Relaxed structures from a DFT study of an adlayer of SiH3 on Ni/Si-terminated NiSi(111)

They can include metastable forms and reference structures, such as a clean host or a free molecule. Learned potentials proposed many of the starting structures, and made any amorphous part.

A slab (H27Ni42Si57), relaxed in rev-vdW-DF2 with the first 51 atoms held:
126
Lattice="12.2077 0 0 -3.6401 9.4845 0 0 0 25" pbc="T T F"
Si 10.925 0.632 6
Si 5.643 3.794 6
Si 0.36 6.955 6
Ni 10.224 2.833 6.214
Ni 4.942 5.995 6.214
Ni -0.341 9.156 6.214
Si 5.426 0.475 6.349
Si 0.144 3.637 6.349
Si 7.069 6.798 6.349
Si 1.746 1.488 6.425
Si 8.671 4.65 6.425
Si 3.389 7.811 6.425
Ni 3.874 2.291 6.56
Ni -1.409 5.453 6.56
Ni 5.516 8.614 6.56
Si 8.455 1.331 6.774
Si 3.172 4.492 6.774
Si -2.11 7.654 6.774
Ni 6.365 2.25 7.511
Ni 1.083 5.412 7.511
Ni 8.008 8.573 7.511
Ni -0.119 1.743 7.78
Ni 6.806 4.905 7.78
Ni 1.523 8.066 7.78
Si 9.998 2.662 8.517
Si 4.716 5.824 8.517
Si -0.567 8.985 8.517
Ni 2.372 1.702 8.731
Ni 9.297 4.863 8.731
Ni 4.015 8.025 8.731
Si 6.102 0.357 8.942
Si 4.499 2.505 8.866
Si 0.82 3.518 8.942
Si -0.783 5.667 8.866
Si 7.745 6.68 8.942
Si 6.142 8.828 8.866
Ni 8.229 1.16 9.077
Ni 2.947 4.321 9.077
Ni -2.336 7.483 9.077
Si 0.603 0.2 9.291
Si 7.528 3.361 9.291
Si 2.246 6.522 9.291
Ni 10.721 1.119 10.028
Ni 5.438 4.28 10.028
Ni 0.156 7.441 10.028
Ni 4.236 0.612 10.296
Ni -1.046 3.773 10.296
Ni 5.879 6.934 10.296
Si 2.147 1.531 11.033
Si 9.072 4.692 11.033
Si 3.789 7.854 11.033
Ni 6.722 0.581 11.213
Ni 1.446 3.751 11.203
Ni 8.355 6.901 11.217
Si 8.866 1.369 11.42
Si 5.142 2.393 11.424
Si 3.584 4.564 11.415
Si -0.132 5.554 11.433
Si -1.713 7.704 11.418
Ni 0.381 0.024 11.543
Si 6.796 8.704 11.461
Ni 7.307 3.187 11.557
Ni 2.021 6.365 11.575
Si -0.309 2.242 11.757
Si 6.59 5.397 11.814
Si 1.329 8.57 11.807
Ni 9.745 3.126 12.694
Ni 4.44 6.31 12.725
Ni -0.842 9.479 12.688
Ni 3.241 2.681 12.83
Ni -2.031 5.809 12.822
Ni 4.923 8.994 12.874
Si 1.211 3.555 13.547
Si 6.52 0.402 13.567
Ni 5.719 2.591 13.6
Ni 0.413 5.734 13.63
Si 8.153 6.693 13.566
Ni 7.434 8.915 13.652
Si 0.935 0.285 13.894
Si 7.839 3.294 13.862
Si 2.52 6.426 13.918
Ni -0.549 2.007 13.97
Ni 6.361 5.161 14.032
Ni 1.067 8.344 14.021
Si -1.114 7.519 14.08
Si 9.524 1.182 14.174
Si 4.159 4.329 14.167
Si 4.101 1.141 14.318
Si -1.194 4.248 14.38
Si 5.794 7.444 14.383
H 1.56 0.63 15.43
H 6.128 5.19 15.613
H 0.844 8.429 15.606
Si 0.388 1.717 15.943
Si 7.287 4.114 15.948
Si 2.153 7.522 15.937
H 9.096 6.449 16.192
Si -2.003 7.444 16.281
Si 8.909 1.423 16.449
H 1.425 2.666 16.429
Si 3.715 4.706 16.487
H 3.135 8.456 16.535
Si 3.968 1.119 16.697
H 6.481 3.153 16.738
H 3.953 6.179 16.669
H 7.536 0.938 16.762
H 8.964 2.873 16.82
Si -1.028 4.305 16.788
H 8.17 4.924 16.822
Si 6.084 7.616 16.781
H 2.32 4.436 16.929
H -2.582 8.647 16.927
H 1.458 6.73 16.988
H 7.34 8.386 17.008
H -0.08 0.84 17.05
H 5.378 1.008 17.183
H -0.823 2.877 17.243
H 0.242 4.987 17.168
H -0.952 6.955 17.229
H -0.407 9.404 17.199
H 9.886 0.817 17.395
H 3.335 2.286 17.362
H 6.295 6.286 17.425
H 4.665 4.086 17.453
H 4.978 8.272 17.532
H 10.074 4.779 17.667

A slab (H30Ni42Si58), relaxed in rev-vdW-DF2 with the first 51 atoms held:
130
Lattice="12.2077 0 0 -3.6401 9.4845 0 0 0 25" pbc="T T F"
Si 10.925 0.632 6
Si 5.643 3.794 6
Si 0.36 6.955 6
Ni 10.224 2.833 6.214
Ni 4.942 5.995 6.214
Ni -0.341 9.156 6.214
Si 5.426 0.475 6.349
Si 0.144 3.637 6.349
Si 7.069 6.798 6.349
Si 1.746 1.488 6.425
Si 8.671 4.65 6.425
Si 3.389 7.811 6.425
Ni 3.874 2.291 6.56
Ni -1.409 5.453 6.56
Ni 5.516 8.614 6.56
Si 8.455 1.331 6.774
Si 3.172 4.492 6.774
Si -2.11 7.654 6.774
Ni 6.365 2.25 7.511
Ni 1.083 5.412 7.511
Ni 8.008 8.573 7.511
Ni -0.119 1.743 7.78
Ni 6.806 4.905 7.78
Ni 1.523 8.066 7.78
Si 9.998 2.662 8.517
Si 4.716 5.824 8.517
Si -0.567 8.985 8.517
Ni 2.372 1.702 8.731
Ni 9.297 4.863 8.731
Ni 4.015 8.025 8.731
Si 6.102 0.357 8.942
Si 4.499 2.505 8.866
Si 0.82 3.518 8.942
Si -0.783 5.667 8.866
Si 7.745 6.68 8.942
Si 6.142 8.828 8.866
Ni 8.229 1.16 9.077
Ni 2.947 4.321 9.077
Ni -2.336 7.483 9.077
Si 0.603 0.2 9.291
Si 7.528 3.361 9.291
Si 2.246 6.522 9.291
Ni 10.721 1.119 10.028
Ni 5.438 4.28 10.028
Ni 0.156 7.441 10.028
Ni 4.236 0.612 10.296
Ni -1.046 3.773 10.296
Ni 5.879 6.934 10.296
Si 2.147 1.531 11.033
Si 9.072 4.692 11.033
Si 3.789 7.854 11.033
Ni 6.715 0.575 11.195
Ni 1.438 3.742 11.212
Ni 8.362 6.906 11.195
Si 8.851 1.384 11.399
Si 5.14 2.395 11.437
Si 3.577 4.556 11.4
Si -0.143 5.565 11.444
Si -1.709 7.722 11.4
Si 6.778 8.711 11.449
Ni 0.369 0.037 11.563
Ni 7.299 3.2 11.569
Ni 2.013 6.362 11.598
Si -0.356 2.229 11.804
Si 6.602 5.402 11.792
Si 1.295 8.566 11.803
Ni 4.468 6.311 12.649
Ni 9.715 3.146 12.662
Ni -0.854 9.472 12.701
Ni -2.032 5.861 12.834
Ni 4.883 9.011 12.848
Ni 3.25 2.695 12.853
Si 6.508 0.481 13.535
Si 1.202 3.486 13.512
Si 8.135 6.762 13.528
Ni 5.679 2.623 13.625
Ni 7.32 8.934 13.645
Ni 0.487 5.737 13.695
Si 0.872 0.088 13.897
Si 7.807 3.21 13.91
Si 2.636 6.573 13.897
Ni -0.572 2.05 14.036
Ni 6.324 5.195 13.997
Ni 1.047 8.341 14.012
Si 9.435 1.22 14.178
Si 4.118 4.355 14.229
Si -1.121 7.496 14.185
Si -1.271 4.316 14.326
Si 4.084 1.12 14.355
Si 5.719 7.451 14.408
H 6.181 5.243 15.546
H 6.803 0.046 15.596
H -0.699 2.152 15.62
H 1.024 8.257 15.634
Si 2.656 8.106 15.704
Si 7.682 4.593 15.767
Si 1.012 5.263 15.803
Si 0.557 1.171 15.921
H 1.382 3.829 15.997
H 8.696 5.661 15.972
H 2.18 6.014 16.368
Si 8.909 1.159 16.509
H 1.585 2.043 16.534
Si -1.609 7.874 16.491
Si 4.043 4.579 16.646
Si 4.402 1.249 16.742
H 9.32 3.366 16.733
Si 10.575 4.197 16.713
H 4.854 9.22 16.668
H -1.435 9.351 16.687
H 4.273 6.046 16.771
H 5.77 1.801 16.937
H 0.048 5.571 16.907
H 9.212 7.537 16.918
Si 6.105 7.552 16.858
H -0.15 0.39 16.963
H 7.715 1.904 16.991
H 7.26 3.98 17.051
H 7.109 8.626 17.086
H 5.26 3.921 17.191
H 6.849 6.288 17.193
H 2.698 7.825 17.177
H 0.753 9.414 17.439
H 10.046 1.326 17.455
H 3.431 2.109 17.47
H -0.649 3.357 17.463
H -1.993 5.389 17.533
H -0.627 7.313 17.467
H 2.942 4.22 17.584
H 5.066 7.631 17.927

A slab (H30Ni42Si58), relaxed in rev-vdW-DF2 with the first 51 atoms held:
130
Lattice="12.2077 0 0 -3.6401 9.4845 0 0 0 25" pbc="T T F"
Si 10.925 0.632 6
Si 5.643 3.794 6
Si 0.36 6.955 6
Ni 10.224 2.833 6.214
Ni 4.942 5.995 6.214
Ni -0.341 9.156 6.214
Si 5.426 0.475 6.349
Si 0.144 3.637 6.349
Si 7.069 6.798 6.349
Si 1.746 1.488 6.425
Si 8.671 4.65 6.425
Si 3.389 7.811 6.425
Ni 3.874 2.291 6.56
Ni -1.409 5.453 6.56
Ni 5.516 8.614 6.56
Si 8.455 1.331 6.774
Si 3.172 4.492 6.774
Si -2.11 7.654 6.774
Ni 6.365 2.25 7.511
Ni 1.083 5.412 7.511
Ni 8.008 8.573 7.511
Ni -0.119 1.743 7.78
Ni 6.806 4.905 7.78
Ni 1.523 8.066 7.78
Si 9.998 2.662 8.517
Si 4.716 5.824 8.517
Si -0.567 8.985 8.517
Ni 2.372 1.702 8.731
Ni 9.297 4.863 8.731
Ni 4.015 8.025 8.731
Si 6.102 0.357 8.942
Si 4.499 2.505 8.866
Si 0.82 3.518 8.942
Si -0.783 5.667 8.866
Si 7.745 6.68 8.942
Si 6.142 8.828 8.866
Ni 8.229 1.16 9.077
Ni 2.947 4.321 9.077
Ni -2.336 7.483 9.077
Si 0.603 0.2 9.291
Si 7.528 3.361 9.291
Si 2.246 6.522 9.291
Ni 10.721 1.119 10.028
Ni 5.438 4.28 10.028
Ni 0.156 7.441 10.028
Ni 4.236 0.612 10.296
Ni -1.046 3.773 10.296
Ni 5.879 6.934 10.296
Si 2.147 1.531 11.033
Si 9.072 4.692 11.033
Si 3.789 7.854 11.033
Ni 6.736 0.586 11.22
Ni 1.452 3.727 11.205
Ni 8.341 6.893 11.237
Si 8.876 1.374 11.429
Si 3.583 4.544 11.415
Si -0.1 5.54 11.396
Si -1.724 7.7 11.379
Si 5.14 2.393 11.457
Si 6.799 8.715 11.495
Ni 0.384 0.011 11.597
Ni 7.299 3.185 11.61
Ni 2.034 6.348 11.573
Si -0.35 2.251 11.797
Si 6.519 5.383 11.813
Si 1.348 8.555 11.778
Ni 2.89 0.024 12.537
Ni 9.727 3.139 12.692
Ni -1.998 5.745 12.736
Ni 4.423 6.309 12.734
Ni 3.244 2.659 12.887
Ni 4.973 9.003 12.938
Si 6.523 0.281 13.53
Si 8.087 6.531 13.505
Si 1.231 3.618 13.558
Ni 0.404 5.769 13.606
Si 1.079 0.754 13.739
Ni 5.743 2.535 13.725
Si -1.058 7.573 13.825
Ni 7.495 8.952 13.755
Si 7.88 3.413 13.93
Si 2.517 6.369 13.931
Ni 1.068 8.35 14.027
Ni -0.592 2.19 14.058
Ni 6.312 5.17 14.065
Si 4.133 4.313 14.229
Si 9.538 1.212 14.277
Si 3.999 1.101 14.384
Si -1.22 4.336 14.432
Si 5.699 7.448 14.452
Si -3.047 8.009 14.998
H 1.597 0.507 15.154
H 7.708 9.067 15.267
H 0.789 8.326 15.6
H 6.204 5.154 15.655
Si 6.216 1.885 15.809
H 6.47 0.422 15.942
Si 7.748 4.68 15.915
Si 2.078 7.4 15.957
H 7.583 2.39 16.117
Si 0.145 2.129 16.234
H 1.501 2.762 16.204
H 8.53 5.912 16.187
Si 3.673 4.657 16.549
H 9.165 7.873 16.475
H -1.248 6.681 16.552
H 3.066 8.263 16.645
Si 9.243 1.367 16.669
Si -1.108 5.196 16.663
H 3.848 6.135 16.739
Si 3.516 0.749 16.767
H 0.359 0.76 16.801
H 1.337 6.586 16.947
Si 5.935 7.457 16.906
H -1.18 9.182 16.857
H 5.462 2.365 17.003
H 2.303 4.346 17.029
H 9.345 2.798 17.073
H 10.476 0.701 17.182
H 7.404 4.1 17.248
H 0.262 4.957 17.187
H 7.239 8.099 17.235
H -0.575 2.851 17.33
H 8.146 0.721 17.446
H 4.691 0.134 17.46
H 3.105 1.951 17.547
H 4.664 4.058 17.488
H 6.055 6.086 17.477
H 10.114 4.723 17.682
H 4.869 8.144 17.678

A slab (H30Ni42Si58), relaxed in rev-vdW-DF2 with the first 51 atoms held:
130
Lattice="12.2077 0 0 -3.6401 9.4845 0 0 0 25" pbc="T T F"
Si 10.925 0.632 6
Si 5.643 3.794 6
Si 0.36 6.955 6
Ni 10.224 2.833 6.214
Ni 4.942 5.995 6.214
Ni -0.341 9.156 6.214
Si 5.426 0.475 6.349
Si 0.144 3.637 6.349
Si 7.069 6.798 6.349
Si 1.746 1.488 6.425
Si 8.671 4.65 6.425
Si 3.389 7.811 6.425
Ni 3.874 2.291 6.56
Ni -1.409 5.453 6.56
Ni 5.516 8.614 6.56
Si 8.455 1.331 6.774
Si 3.172 4.492 6.774
Si -2.11 7.654 6.774
Ni 6.365 2.25 7.511
Ni 1.083 5.412 7.511
Ni 8.008 8.573 7.511
Ni -0.119 1.743 7.78
Ni 6.806 4.905 7.78
Ni 1.523 8.066 7.78
Si 9.998 2.662 8.517
Si 4.716 5.824 8.517
Si -0.567 8.985 8.517
Ni 2.372 1.702 8.731
Ni 9.297 4.863 8.731
Ni 4.015 8.025 8.731
Si 6.102 0.357 8.942
Si 4.499 2.505 8.866
Si 0.82 3.518 8.942
Si -0.783 5.667 8.866
Si 7.745 6.68 8.942
Si 6.142 8.828 8.866
Ni 8.229 1.16 9.077
Ni 2.947 4.321 9.077
Ni -2.336 7.483 9.077
Si 0.603 0.2 9.291
Si 7.528 3.361 9.291
Si 2.246 6.522 9.291
Ni 10.721 1.119 10.028
Ni 5.438 4.28 10.028
Ni 0.156 7.441 10.028
Ni 4.236 0.612 10.296
Ni -1.046 3.773 10.296
Ni 5.879 6.934 10.296
Si 2.147 1.531 11.033
Si 9.072 4.692 11.033
Si 3.789 7.854 11.033
Ni 6.734 0.583 11.211
Ni 1.445 3.724 11.201
Ni 8.351 6.888 11.235
Si 8.875 1.371 11.415
Si 3.581 4.545 11.414
Si -0.088 5.54 11.401
Si -1.711 7.701 11.401
Si 5.136 2.387 11.484
Si 6.812 8.712 11.463
Ni 0.389 0.001 11.593
Ni 7.285 3.183 11.625
Ni 2.035 6.351 11.562
Si -0.34 2.249 11.801
Si 6.526 5.385 11.812
Si 1.327 8.566 11.794
Ni 2.844 0.05 12.6
Ni 9.747 3.15 12.639
Ni -1.972 5.735 12.734
Ni 4.418 6.305 12.726
Ni 3.242 2.698 12.861
Ni 4.977 8.967 12.868
Si 6.544 0.28 13.517
Si 8.126 6.478 13.497
Si 1.219 3.629 13.566
Ni 0.437 5.809 13.617
Ni 7.456 8.882 13.724
Si 0.999 0.722 13.785
Ni 5.735 2.483 13.809
Si 7.895 3.314 13.926
Si 2.531 6.522 13.93
Si -1.07 7.566 13.872
Ni 1.055 8.424 14.038
Si 9.526 1.243 14.147
Ni -0.605 2.214 14.071
Ni 6.348 5.116 14.063
Si 4.163 4.337 14.196
Si 3.886 1.163 14.432
Si 5.648 7.385 14.402
Si -1.174 4.383 14.464
Si 9.121 8.024 15.032
H 7.579 8.915 15.248
H 1.331 0.295 15.252
H 0.92 8.64 15.608
H 6.353 5.13 15.688
Si 7.873 4.611 15.872
Si 6.062 1.999 15.989
H 8.729 5.809 16.031
Si 1.889 7.391 15.994
H 4.076 9.267 15.988
H 1.701 3.933 16.062
H 7.576 2.092 16.172
Si -0.632 2.012 16.327
Si 3.095 4.389 16.349
Si 8.804 0.701 16.445
H 9.049 7.87 16.509
H 5.812 0.658 16.572
Si 3.04 0.916 16.713
H -1.499 6.609 16.746
H 6.359 9.282 16.663
H -0.227 0.664 16.84
Si -1.209 5.146 16.766
H 0.899 6.653 16.798
Si 5.614 7.115 16.831
H -0.979 8.957 16.845
H 10.191 2.237 16.92
H 2.86 8.064 16.891
H 1.859 1.759 17.01
H 5.593 3.01 16.977
H 0.173 2.964 17.146
H 2.973 5.693 17.069
H 5.16 5.71 17.098
H 7.673 4.021 17.228
H 7.057 7.113 17.232
H 3.663 3.485 17.391
H 0.114 5.002 17.429
H 9.997 4.481 17.654
H 4.035 1.176 17.793
H 4.829 7.933 17.804
H 8.497 1.13 17.852

A slab (H36Ni42Si60), relaxed in rev-vdW-DF2 with the first 51 atoms held:
138
Lattice="12.2077 0 0 -3.6401 9.4845 0 0 0 25" pbc="T T F"
Si 10.925 0.632 6
Si 5.643 3.794 6
Si 0.36 6.955 6
Ni 10.224 2.833 6.214
Ni 4.942 5.995 6.214
Ni -0.341 9.156 6.214
Si 5.426 0.475 6.349
Si 0.144 3.637 6.349
Si 7.069 6.798 6.349
Si 1.746 1.488 6.425
Si 8.671 4.65 6.425
Si 3.389 7.811 6.425
Ni 3.874 2.291 6.56
Ni -1.409 5.453 6.56
Ni 5.516 8.614 6.56
Si 8.455 1.331 6.774
Si 3.172 4.492 6.774
Si -2.11 7.654 6.774
Ni 6.365 2.25 7.511
Ni 1.083 5.412 7.511
Ni 8.008 8.573 7.511
Ni -0.119 1.743 7.78
Ni 6.806 4.905 7.78
Ni 1.523 8.066 7.78
Si 9.998 2.662 8.517
Si 4.716 5.824 8.517
Si -0.567 8.985 8.517
Ni 2.372 1.702 8.731
Ni 9.297 4.863 8.731
Ni 4.015 8.025 8.731
Si 6.102 0.357 8.942
Si 4.499 2.505 8.866
Si 0.82 3.518 8.942
Si -0.783 5.667 8.866
Si 7.745 6.68 8.942
Si 6.142 8.828 8.866
Ni 8.229 1.16 9.077
Ni 2.947 4.321 9.077
Ni -2.336 7.483 9.077
Si 0.603 0.2 9.291
Si 7.528 3.361 9.291
Si 2.246 6.522 9.291
Ni 10.721 1.119 10.028
Ni 5.438 4.28 10.028
Ni 0.156 7.441 10.028
Ni 4.236 0.612 10.296
Ni -1.046 3.773 10.296
Ni 5.879 6.934 10.296
Si 2.147 1.531 11.033
Si 9.072 4.692 11.033
Si 3.789 7.854 11.033
Ni 1.426 3.732 11.25
Ni 8.364 6.913 11.218
Ni 6.687 0.573 11.275
Si 8.844 1.38 11.382
Si 5.108 2.4 11.445
Si 3.567 4.544 11.398
Si -0.131 5.563 11.427
Si -1.699 7.727 11.389
Si 6.765 8.727 11.42
Ni 0.354 0.027 11.615
Ni 7.276 3.186 11.605
Ni 2.006 6.352 11.593
Si -0.372 2.216 11.786
Si 6.582 5.396 11.771
Si 1.229 8.547 11.822
Ni 9.747 3.146 12.615
Ni 4.446 6.31 12.649
Ni 2.777 0.014 12.655
Ni -1.981 5.839 12.806
Ni 4.883 8.98 12.822
Ni 3.255 2.688 12.886
Si 6.489 0.254 13.627
Si 1.185 3.463 13.589
Si 8.214 6.636 13.55
Ni 5.689 2.486 13.696
Ni 0.458 5.763 13.703
Ni 7.293 8.825 13.675
Si 7.856 3.182 13.902
Si 2.584 6.588 13.897
Si 0.905 0.053 13.953
Ni -0.595 1.976 14.011
Ni 6.444 5.19 13.979
Si 9.401 1.205 14.145
Si 4.272 4.4 14.099
Ni 0.958 8.393 14.057
Si -1.241 4.268 14.303
Si -1.213 7.455 14.274
Si 5.479 7.4 14.399
Si 3.809 1.111 14.52
H 8.642 6.783 15.141
H 6.967 0.323 15.18
H 1.555 3.583 15.219
H 6.492 5.346 15.543
H 11.361 1.91 15.564
H 0.726 8.46 15.61
Si 6.311 1.808 15.705
Si 1.245 5.079 15.664
Si 7.715 8.004 15.693
Si 7.835 4.478 15.826
Si 0.646 1.327 15.93
Si 2.17 7.715 15.911
H 8.959 5.414 16.029
H 2.629 5.083 16.302
H 1.419 2.486 16.397
H 3.089 2.876 16.433
H 8.848 8.57 16.437
Si 9.194 0.744 16.515
H 7.594 2.055 16.48
H 5.478 3.221 16.543
Si 4.079 3.994 16.49
H 9.33 3.239 16.622
H 5.652 0.903 16.687
Si 10.659 3.951 16.674
H 7.18 7.007 16.69
Si -1.536 7.424 16.706
H 6.769 9.252 16.65
H 1.452 6.776 16.843
Si 5.041 6.952 16.824
H 2.845 8.69 16.786
H 0.461 4.825 16.919
H 4.428 9.332 16.864
H -1.584 8.868 17.034
H 5.665 5.628 17.126
H 0.11 0.774 17.205
Si 3.694 1.054 17.179
H 7.347 4.106 17.189
H 3.601 6.649 17.151
H -0.667 2.957 17.362
H 9.523 6.808 17.43
H -0.329 6.894 17.404
H 0.562 9.176 17.561
H -1.732 5.044 17.659
H 2.334 1.199 17.786
H 9.457 1.508 17.773
H 3.947 4.427 17.918
H 4.492 1.987 18.049
H 5.469 7.82 17.959

A slab (H36Ni42Si60), relaxed in rev-vdW-DF2 with the first 51 atoms held:
138
Lattice="12.2077 0 0 -3.6401 9.4845 0 0 0 25" pbc="T T F"
Si 10.925 0.632 6
Si 5.643 3.794 6
Si 0.36 6.955 6
Ni 10.224 2.833 6.214
Ni 4.942 5.995 6.214
Ni -0.341 9.156 6.214
Si 5.426 0.475 6.349
Si 0.144 3.637 6.349
Si 7.069 6.798 6.349
Si 1.746 1.488 6.425
Si 8.671 4.65 6.425
Si 3.389 7.811 6.425
Ni 3.874 2.291 6.56
Ni -1.409 5.453 6.56
Ni 5.516 8.614 6.56
Si 8.455 1.331 6.774
Si 3.172 4.492 6.774
Si -2.11 7.654 6.774
Ni 6.365 2.25 7.511
Ni 1.083 5.412 7.511
Ni 8.008 8.573 7.511
Ni -0.119 1.743 7.78
Ni 6.806 4.905 7.78
Ni 1.523 8.066 7.78
Si 9.998 2.662 8.517
Si 4.716 5.824 8.517
Si -0.567 8.985 8.517
Ni 2.372 1.702 8.731
Ni 9.297 4.863 8.731
Ni 4.015 8.025 8.731
Si 6.102 0.357 8.942
Si 4.499 2.505 8.866
Si 0.82 3.518 8.942
Si -0.783 5.667 8.866
Si 7.745 6.68 8.942
Si 6.142 8.828 8.866
Ni 8.229 1.16 9.077
Ni 2.947 4.321 9.077
Ni -2.336 7.483 9.077
Si 0.603 0.2 9.291
Si 7.528 3.361 9.291
Si 2.246 6.522 9.291
Ni 10.721 1.119 10.028
Ni 5.438 4.28 10.028
Ni 0.156 7.441 10.028
Ni 4.236 0.612 10.296
Ni -1.046 3.773 10.296
Ni 5.879 6.934 10.296
Si 2.147 1.531 11.033
Si 9.072 4.692 11.033
Si 3.789 7.854 11.033
Ni 6.742 0.595 11.17
Ni 1.472 3.694 11.168
Ni 8.376 6.896 11.209
Si 8.881 1.355 11.433
Si 3.595 4.52 11.446
Si -0.105 5.534 11.432
Si -1.695 7.697 11.395
Si 5.112 2.381 11.544
Ni 2.01 6.311 11.547
Si 6.82 8.702 11.484
Ni 7.288 3.169 11.623
Ni -3.25 9.47 11.577
Si -0.381 2.23 11.8
Si 6.577 5.384 11.767
Si 1.367 8.555 11.754
Ni 2.896 0.062 12.587
Ni 9.733 3.126 12.678
Ni 4.491 6.346 12.654
Ni -1.966 5.7 12.772
Ni 5.043 8.974 12.923
Ni 3.235 2.704 13.159
Si 6.596 0.326 13.439
Si 1.074 3.665 13.408
Si 8.158 6.513 13.472
Si 0.981 0.692 13.711
Ni 5.758 2.515 13.828
Ni 0.371 5.779 13.794
Si 2.539 6.407 13.813
Si -1.02 7.579 13.806
Ni 7.499 8.919 13.76
Si 7.878 3.347 13.933
Ni 6.346 5.236 14.004
Ni 1.18 8.341 14.013
Ni -0.575 2.24 14.115
Si 4.225 4.521 14.152
Si 9.54 1.235 14.3
Si 4.106 0.975 14.465
Si -1.374 4.355 14.62
Si 5.786 7.497 14.618
Si -2.98 8.018 15.002
H 1.363 0.153 15.151
H 4.163 8.207 15.331
H 7.715 8.95 15.285
Si 2.522 2.858 15.358
H 6.143 5.343 15.53
H 1.627 4.026 15.628
H 1.09 8.321 15.588
Si 7.625 4.643 15.842
Si 2.716 7.798 15.766
H 1.794 1.682 15.936
H 6.219 0.351 16.021
Si 6.168 1.855 15.954
Si 0.392 6.005 16.031
H 8.42 5.849 16.169
H 7.618 2.13 16.273
Si -0.282 2.039 16.367
H 3.613 2.968 16.412
H 1.847 6.436 16.387
H 9.251 7.696 16.448
H 4.172 6.374 16.514
Si 3.895 4.874 16.578
Si 9.019 0.914 16.719
H -0.427 7.064 16.679
H -1.226 8.972 16.774
Si 3.546 0.452 16.868
H 0.104 0.67 16.853
H 4.279 9.433 16.892
H 10.236 0.064 16.961
H 10.587 2.329 16.994
H 6.98 3.994 17.011
H 0.461 4.901 17.038
Si 6.272 7.387 17.125
H 5.481 2.257 17.223
H 0.555 2.973 17.183
Si 10.274 4.604 17.162
H 2.758 8.091 17.238
H 5.02 4.282 17.343
H 8.991 3.862 17.37
H 2.705 4.817 17.479
H 6.348 5.931 17.477
H -2.241 6.032 17.48
H 1.012 9.187 17.536
H 7.61 7.881 17.573
H 3.14 1.53 17.823
H 8.903 1.778 17.937
H 5.216 7.89 18.051
H -1.062 4.123 18.271

A slab (H36Ni42Si60), relaxed in rev-vdW-DF2 with the first 51 atoms held:
138
Lattice="12.2077 0 0 -3.6401 9.4845 0 0 0 25" pbc="T T F"
Si 10.925 0.632 6
Si 5.643 3.794 6
Si 0.36 6.955 6
Ni 10.224 2.833 6.214
Ni 4.942 5.995 6.214
Ni -0.341 9.156 6.214
Si 5.426 0.475 6.349
Si 0.144 3.637 6.349
Si 7.069 6.798 6.349
Si 1.746 1.488 6.425
Si 8.671 4.65 6.425
Si 3.389 7.811 6.425
Ni 3.874 2.291 6.56
Ni -1.409 5.453 6.56
Ni 5.516 8.614 6.56
Si 8.455 1.331 6.774
Si 3.172 4.492 6.774
Si -2.11 7.654 6.774
Ni 6.365 2.25 7.511
Ni 1.083 5.412 7.511
Ni 8.008 8.573 7.511
Ni -0.119 1.743 7.78
Ni 6.806 4.905 7.78
Ni 1.523 8.066 7.78
Si 9.998 2.662 8.517
Si 4.716 5.824 8.517
Si -0.567 8.985 8.517
Ni 2.372 1.702 8.731
Ni 9.297 4.863 8.731
Ni 4.015 8.025 8.731
Si 6.102 0.357 8.942
Si 4.499 2.505 8.866
Si 0.82 3.518 8.942
Si -0.783 5.667 8.866
Si 7.745 6.68 8.942
Si 6.142 8.828 8.866
Ni 8.229 1.16 9.077
Ni 2.947 4.321 9.077
Ni -2.336 7.483 9.077
Si 0.603 0.2 9.291
Si 7.528 3.361 9.291
Si 2.246 6.522 9.291
Ni 10.721 1.119 10.028
Ni 5.438 4.28 10.028
Ni 0.156 7.441 10.028
Ni 4.236 0.612 10.296
Ni -1.046 3.773 10.296
Ni 5.879 6.934 10.296
Si 2.147 1.531 11.033
Si 9.072 4.692 11.033
Si 3.789 7.854 11.033
Ni 6.721 0.59 11.218
Ni 1.404 3.735 11.275
Ni 8.35 6.893 11.25
Si 8.866 1.404 11.389
Si 5.122 2.405 11.419
Si 3.561 4.541 11.382
Si -0.175 5.562 11.446
Si -1.716 7.704 11.397
Si 6.793 8.725 11.426
Ni 0.362 0.029 11.594
Ni 7.279 3.188 11.614
Ni 1.993 6.348 11.607
Si -0.414 2.224 11.822
Si 6.552 5.377 11.786
Si 1.299 8.558 11.77
Ni 4.463 6.307 12.614
Ni -0.837 9.471 12.645
Ni 9.701 3.176 12.656
Ni 3.24 2.657 12.822
Ni 4.942 9 12.805
Ni -2.029 5.85 12.888
Si 6.571 0.314 13.553
Si 1.205 3.415 13.627
Si 8.108 6.623 13.588
Ni 5.649 2.502 13.675
Ni 0.405 5.649 13.698
Ni 7.38 8.922 13.702
Si 0.941 0.253 13.898
Si 2.574 6.342 13.903
Si 7.827 3.212 13.953
Ni 6.328 5.136 14.01
Ni 1.159 8.35 13.978
Ni -0.683 2.068 14.057
Si 4.116 4.364 14.148
Si -1.014 7.565 14.102
Si 9.353 1.13 14.275
Si 5.681 7.429 14.302
Si 3.835 1.075 14.395
Si -1.473 4.271 14.52
H 6.993 0.46 15.142
H 1.689 3.486 15.179
H 8.477 6.74 15.22
H 1.213 8.509 15.541
H 11.297 2.139 15.61
H 6.077 5.075 15.563
Si 6.065 1.683 15.696
Si 1.028 4.967 15.705
Si 8.168 8.236 15.663
Si 2.555 7.64 15.827
Si 0.531 1.388 15.908
Si 7.569 4.487 15.929
H 3.676 8.581 16.03
H -2.661 8.236 16.313
H 7.201 2.246 16.437
H 8.345 5.645 16.397
H -2.188 6.031 16.43
Si 3.913 3.907 16.522
H 2.307 5.221 16.485
H 0.196 6.382 16.545
Si -1.202 7.153 16.494
H 4.042 6.413 16.628
H 5.531 0.683 16.693
Si 9.029 1.106 16.704
H 5.119 2.918 16.653
H 0.368 4.058 16.683
Si 5.374 7.119 16.674
H 12.017 0.456 16.846
Si 3.391 0.622 16.818
H 1.22 2.361 16.775
H 2.781 3.03 16.896
H 7.377 7.988 16.916
H 8.977 2.552 17.024
H 1.952 0.308 17.14
H 0.383 8.788 17.124
H 7.03 3.936 17.203
Si -1.589 4.214 17.181
H 2.062 7.27 17.188
H 7.88 0.491 17.427
H 10.236 0.58 17.404
H 6.251 6.12 17.362
H -1.083 2.85 17.561
H 5.197 8.214 17.657
H 9.259 4.361 17.789
H 4.204 4.682 17.766
H -1.335 7.58 17.924
H 3.805 1.495 17.954
H -0.789 5.145 18.05
